Relaxed surfaces of Sr2Ta3HfO7 (I4mm)

Miller indices refer to the conventional cell with roughly a = 4.2 Å, c = 21.6 Å. A slab's termination, or an adsorbate's site, needn't be the most stable one. Unless it was free, the lattice is the bulk crystal's, which may come from another functional.

A (001) slab (4 Hf, 28 O, 8 Sr and 12 Ta atoms), relaxed in r2SCAN with the first 24 atoms held:
52
Lattice="5.9083 0 0 0 5.9083 0 0 0 34.1121" pbc="T T F"
Ta 1.477 1.477 11.95
Ta 4.431 1.477 11.95
Ta 1.477 4.431 11.95
Ta 4.431 4.431 11.95
Ta 0 0 13.929
Ta 2.954 2.954 13.929
O 1.477 1.477 14.078
O 4.431 1.477 14.078
O 1.477 4.431 14.078
O 4.431 4.431 14.078
Sr 2.954 0 15.728
Sr 0 2.954 15.728
O 0 0 16.002
O 2.954 2.954 16.002
O 2.954 0 18.111
O 0 2.954 18.111
Sr 0 0 18.379
Sr 2.954 2.954 18.379
Hf 2.954 0 20.146
Hf 0 2.954 20.146
O 1.477 1.477 20.177
O 4.431 1.477 20.177
O 1.477 4.431 20.177
O 4.431 4.431 20.177
O 0.246 0.247 7.723
O 2.708 2.708 7.723
Sr 2.784 0.171 8.025
Sr 0.171 2.784 8.025
O 4.431 1.477 9.744
Hf 2.97 2.97 9.72
O 1.477 4.431 9.744
O 4.431 4.431 9.663
Hf 5.893 5.893 9.72
O 1.477 1.477 9.846
O 5.906 2.956 11.867
O 2.956 5.906 11.867
O 0.002 0.002 22.295
O 2.952 2.952 22.295
Ta 4.431 4.431 22.339
Ta 1.477 1.477 22.374
Ta 4.431 1.477 22.363
Ta 1.477 4.431 22.363
Ta 2.95 0.005 24.36
Ta 0.005 2.949 24.36
O 4.431 4.431 24.42
O 4.431 1.477 24.502
O 1.477 4.431 24.503
O 1.477 1.477 24.562
Sr 3.103 3.103 26.151
Sr 5.76 5.759 26.151
O 5.715 3.147 26.381
O 3.148 5.716 26.381
